Relaxed structures: P4mm BaTiO3(110) on Fddd BaAu2P4(001)

4 cells of BaTiO3(110) on 3 of BaAu2P4(001), with [1-10] along [110]; the film is strained by −0.5% and −3.8% in the plane and +1.9% along its normal. The learned potential PET-MAD placed the film on the substrate, for up to three pairs of terminations. DFT then relaxed up to 6 Å on each side of the interface, with the rest of the substrate held and the rest of the film rigid, and the same atoms of each slab alone.

The interface (30 Au, 43 Ba, 84 O, 60 P and 28 Ti atoms), relaxed in r2SCAN+rVV10:
245
Lattice="5.5135 0 0 -0.5301 15.772 0 0 0 60.48" pbc="T T F"
Au 1.675 5.246 6.687
Au 3.336 10.503 6.687
Au -0.517 15.761 6.687
P 5.386 2.303 6.891
P 1.831 2.925 6.869
P 1.534 7.561 6.891
P 3.492 8.183 6.869
P 3.195 12.818 6.891
P -0.36 13.44 6.869
Ba 4.431 5.254 8.481
Ba 0.578 10.511 8.481
Ba 2.239 15.769 8.481
P 0.238 1.708 10.234
P 1.428 3.551 10.235
P 1.899 6.966 10.234
P 3.09 8.809 10.235
P 3.561 12.223 10.234
P 4.751 14.066 10.235
Au 3.59 2.629 10.384
Au -0.262 7.886 10.384
Au 1.399 13.144 10.384
Au 2.757 0 12.09
Au 4.418 5.257 12.09
Au 0.566 10.515 12.09
P 0.591 0.924 12.271
P 1.07 4.333 12.271
P 2.252 6.182 12.271
P 2.731 9.591 12.271
P 3.913 11.439 12.271
P 4.393 14.848 12.271
Ba 3.587 2.629 13.982
Ba -0.265 7.886 13.982
Ba 1.396 13.143 13.982
P 1.059 0.285 15.694
P 0.602 4.972 15.694
P 2.72 5.542 15.694
P 2.263 10.23 15.694
P 4.381 10.8 15.694
P 3.924 15.487 15.694
Au 0.831 2.629 15.874
Au 2.492 7.886 15.874
Au 4.153 13.143 15.874
Au 3.587 2.629 17.556
Au -0.265 7.886 17.556
Au 1.396 13.143 17.556
P 3.816 0.285 17.737
P 3.359 4.972 17.737
P -0.036 5.542 17.737
P 5.02 10.23 17.737
P 1.625 10.8 17.737
P 1.167 15.487 17.737
Ba 0.831 2.629 19.448
Ba 2.492 7.886 19.448
Ba 4.153 13.143 19.448
P 3.348 0.924 21.159
P 3.827 4.333 21.159
P 5.009 6.182 21.159
P -0.025 9.591 21.159
P 1.156 11.439 21.159
P 1.636 14.848 21.159
Au 0 0 21.34
Au 1.661 5.257 21.34
Au 3.322 10.515 21.34
Au 0.831 2.629 23.021
Au 2.492 7.886 23.021
Au 4.153 13.143 23.021
P 2.996 1.705 23.202
P 4.178 3.553 23.202
P 4.657 6.962 23.202
P 0.326 8.81 23.202
P 0.805 12.219 23.202
P 1.987 14.067 23.202
Ba 0 0 24.913
Ba 1.661 5.257 24.913
Ba 3.322 10.515 24.913
P 2.528 2.344 26.625
P 4.647 2.914 26.625
P 4.189 7.601 26.625
P 0.794 8.171 26.625
P 0.337 12.858 26.625
P 2.455 13.428 26.625
Au 2.757 0 26.805
Au 4.418 5.257 26.805
Au 0.565 10.515 26.805
Au 4.969 15.737 28.392
Au 1.624 5.285 28.542
P 5.279 2.303 28.638
Au 3.293 10.562 28.558
P 1.862 2.938 28.676
P 1.334 7.621 28.702
P 3.438 8.251 28.704
P 3.091 12.867 28.675
P -0.288 13.4 28.68
Ba 2.194 15.682 29.953
Ba 4.406 4.855 30.534
P 3.786 8.299 31.097
Ba 0.741 10.96 31.372
Au 0.472 7.643 31.616
P 5.201 0.922 31.879
P 4.008 13.22 31.935
P 2.597 6.92 32.275
Au 3.036 1.844 32.504
P 0.834 2.68 32.528
Au 1.972 14.127 32.602
P -0.242 14.739 32.772
O 0.339 10.726 33.937
O 0.35 2.906 34.064
O 0.064 6.733 34.304
O -0.484 14.785 34.34
Ba 4.187 8.77 34.913
Ba 4.296 4.855 35.287
O 1.752 0.916 35.418
Ba 4.025 12.664 35.357
O 1.325 12.807 35.432
Ba 4.415 0.981 35.464
O 1.667 4.812 35.456
Ti 1.32 6.869 35.527
O 1.494 8.787 35.461
Ti 1.202 10.757 35.531
Ti 1.143 14.737 35.647
Ti 1.546 2.936 35.655
O 3.035 6.829 36.717
O 2.762 10.774 36.749
O 3.026 2.872 36.813
O -0.072 10.76 36.785
O 2.647 14.732 36.767
O 0.237 2.896 36.863
O -0.127 14.727 36.92
O 0.216 6.802 36.969
O 4.027 12.748 38.237
O 4.431 0.923 38.269
O 4.297 4.843 38.26
Ba 1.529 4.907 38.346
Ti 4.152 6.873 38.251
Ba 1.39 8.811 38.302
O 4.169 8.815 38.266
Ti 4.007 10.759 38.298
Ba 1.257 12.732 38.326
Ba 1.66 0.928 38.365
Ti 4.302 2.928 38.382
Ti 3.918 14.718 38.361
O 2.868 6.835 39.649
O 0.218 2.893 39.722
O 2.979 2.886 39.697
O -0.035 10.78 39.706
O 2.724 10.778 39.663
O -0.196 14.715 39.738
O 2.568 14.712 39.672
O 0.106 6.832 39.754
O 1.704 0.895 41.167
Ba 4.386 0.94 41.166
Ti 1.493 2.948 41.166
O 1.571 4.838 41.167
Ba 4.254 4.883 41.166
Ti 1.361 6.891 41.166
O 1.439 8.781 41.167
Ba 4.121 8.826 41.166
Ti 1.228 10.834 41.166
O 1.306 12.724 41.167
Ba 3.989 12.769 41.166
Ti 1.096 14.777 41.166
O 0.255 2.877 42.576
O 3.011 2.878 42.624
O 0.122 6.82 42.576
O 2.878 6.821 42.624
O -0.01 10.763 42.576
O 2.745 10.764 42.624
O -0.143 14.706 42.576
O 2.613 14.707 42.624
Ba 1.63 0.94 44.031
O 4.46 0.895 44.032
Ti 4.25 2.948 44.032
O 4.328 4.838 44.032
Ba 1.497 4.883 44.031
Ti 4.117 6.891 44.032
Ba 1.364 8.826 44.031
O 4.195 8.781 44.032
Ti 3.985 10.834 44.032
O 4.063 12.724 44.032
Ba 1.232 12.769 44.031
Ti 3.852 14.777 44.032
O 3.011 2.877 45.441
O 2.879 6.82 45.441
O 2.746 10.763 45.441
O 2.614 14.706 45.441
O 0.254 2.878 45.489
O 0.121 6.821 45.489
O -0.011 10.764 45.489
O -0.144 14.707 45.489
O 1.704 0.895 46.898
Ba 4.386 0.94 46.896
Ti 1.493 2.948 46.897
O 1.571 4.838 46.898
Ba 4.254 4.883 46.896
Ti 1.361 6.891 46.897
O 1.439 8.781 46.898
Ba 4.121 8.826 46.896
Ti 1.228 10.834 46.897
O 1.306 12.724 46.898
Ba 3.989 12.769 46.896
Ti 1.096 14.777 46.897
O 0.255 2.877 48.307
O 0.122 6.82 48.307
O -0.01 10.763 48.307
O -0.143 14.706 48.307
O 3.011 2.878 48.355
O 2.878 6.821 48.355
O 2.745 10.764 48.355
O 2.613 14.707 48.355
Ba 1.642 0.938 49.724
Ba 1.509 4.881 49.724
Ba 1.377 8.824 49.724
Ba 1.244 12.767 49.724
O 4.446 0.895 49.773
Ti 4.242 2.947 49.781
O 4.313 4.838 49.773
Ti 4.11 6.89 49.781
O 4.181 8.781 49.773
Ti 3.977 10.833 49.781
O 4.048 12.724 49.773
Ti 3.845 14.776 49.781
O 0.266 2.879 51.124
O 0.133 6.822 51.124
O 0.001 10.765 51.124
O -0.132 14.708 51.124
O 3.087 2.872 51.241
O 2.955 6.815 51.241
O 2.822 10.758 51.241
O 2.69 14.701 51.241
Ti 1.387 2.922 52.532
Ti 1.254 6.865 52.532
Ti 1.122 10.808 52.532
Ti 0.989 14.751 52.532
O 1.803 0.913 52.635
O 1.67 4.856 52.635
O 1.538 8.799 52.635
O 1.405 12.742 52.635
Ba 4.421 0.9 52.777
Ba 4.288 4.843 52.777
Ba 4.156 8.786 52.777
Ba 4.023 12.729 52.777
O 0.197 2.866 53.811
O 0.065 6.81 53.811
O -0.068 10.753 53.811
O -0.2 14.696 53.811

The strained slab of P4mm BaTiO3(110) alone (28 Ba, 84 O and 28 Ti atoms), relaxed in r2SCAN+rVV10:
140
Lattice="5.5135 0 0 -0.5301 15.772 0 0 0 33.6" pbc="T T F"
O 0.18 2.878 7.031
O 0.048 6.821 7.031
O -0.085 10.764 7.031
O -0.217 14.707 7.031
Ba 4.415 0.909 8.071
Ba 4.282 4.851 8.07
Ba 4.15 8.795 8.07
Ba 4.017 12.737 8.07
O 1.791 0.926 8.207
O 1.658 4.869 8.206
O 1.525 8.812 8.207
O 1.393 12.755 8.207
Ti 1.381 2.927 8.297
Ti 1.248 6.87 8.297
Ti 1.116 10.813 8.297
Ti 0.984 14.756 8.297
O 3.081 2.884 9.588
O 2.949 6.826 9.588
O 2.817 10.77 9.588
O 2.684 14.712 9.588
O 0.264 2.89 9.714
O 0.131 6.833 9.714
O -0.001 10.776 9.714
O -0.134 14.719 9.714
Ba 1.638 0.949 11.095
O 4.441 0.906 11.059
Ti 4.238 2.958 11.057
O 4.309 4.849 11.06
Ba 1.506 4.892 11.095
Ti 4.105 6.901 11.057
Ba 1.373 8.835 11.095
O 4.176 8.792 11.059
Ti 3.973 10.844 11.057
O 4.044 12.735 11.06
Ba 1.241 12.778 11.095
Ti 3.84 14.787 11.057
O 0.236 2.889 12.537
O 2.986 2.891 12.461
O 0.103 6.832 12.537
O 2.853 6.834 12.461
O -0.029 10.775 12.537
O 2.721 10.777 12.461
O -0.162 14.718 12.537
O 2.588 14.72 12.461
O 1.693 0.905 13.934
Ba 4.375 0.95 13.933
Ti 1.482 2.958 13.933
O 1.56 4.848 13.934
Ba 4.243 4.893 13.933
Ti 1.35 6.901 13.933
O 1.428 8.791 13.934
Ba 4.11 8.836 13.933
Ti 1.217 10.844 13.933
O 1.295 12.734 13.934
Ba 3.978 12.779 13.933
Ti 1.085 14.787 13.933
O 0.244 2.887 15.343
O 0.111 6.83 15.343
O -0.021 10.773 15.343
O -0.154 14.716 15.343
O 3 2.888 15.391
O 2.867 6.831 15.391
O 2.735 10.774 15.391
O 2.602 14.717 15.391
Ba 1.619 0.95 16.798
O 4.449 0.905 16.799
Ti 4.239 2.958 16.799
O 4.317 4.848 16.799
Ba 1.486 4.893 16.798
Ti 4.106 6.901 16.799
Ba 1.354 8.836 16.798
O 4.184 8.791 16.799
Ti 3.974 10.844 16.799
O 4.052 12.734 16.799
Ba 1.221 12.779 16.798
Ti 3.841 14.787 16.799
O 3 2.887 18.208
O 2.868 6.83 18.208
O 2.735 10.773 18.208
O 2.603 14.716 18.208
O 0.243 2.888 18.256
O 0.11 6.831 18.256
O -0.022 10.774 18.256
O -0.155 14.717 18.256
O 1.693 0.905 19.665
Ba 4.375 0.95 19.664
Ti 1.482 2.958 19.664
O 1.56 4.848 19.665
Ba 4.243 4.893 19.664
Ti 1.35 6.901 19.664
O 1.428 8.791 19.665
Ba 4.11 8.836 19.664
Ti 1.217 10.844 19.664
O 1.295 12.734 19.665
Ba 3.978 12.779 19.664
Ti 1.085 14.787 19.664
O 0.244 2.887 21.074
O 3 2.888 21.122
O 0.111 6.83 21.074
O 2.867 6.831 21.122
O -0.021 10.773 21.074
O 2.735 10.774 21.122
O -0.154 14.716 21.074
O 2.602 14.717 21.122
Ba 1.631 0.948 22.491
O 4.435 0.905 22.54
Ti 4.231 2.957 22.548
O 4.302 4.848 22.54
Ba 1.498 4.891 22.491
Ti 4.099 6.9 22.548
Ba 1.365 8.834 22.491
O 4.17 8.791 22.54
Ti 3.966 10.843 22.548
O 4.037 12.734 22.54
Ba 1.233 12.777 22.491
Ti 3.834 14.786 22.548
O 0.255 2.889 23.891
O 0.122 6.832 23.891
O -0.01 10.775 23.891
O -0.143 14.718 23.891
O 3.076 2.882 24.008
O 2.944 6.825 24.008
O 2.811 10.768 24.008
O 2.679 14.711 24.008
Ti 1.376 2.932 25.299
Ti 1.243 6.875 25.299
Ti 1.111 10.818 25.299
Ti 0.978 14.761 25.299
O 1.792 0.923 25.402
O 1.659 4.866 25.402
O 1.527 8.809 25.402
O 1.394 12.752 25.402
Ba 4.41 0.91 25.544
Ba 4.277 4.853 25.544
Ba 4.145 8.796 25.544
Ba 4.012 12.739 25.544
O 0.186 2.877 26.578
O 0.054 6.82 26.578
O -0.079 10.763 26.578
O -0.211 14.706 26.578
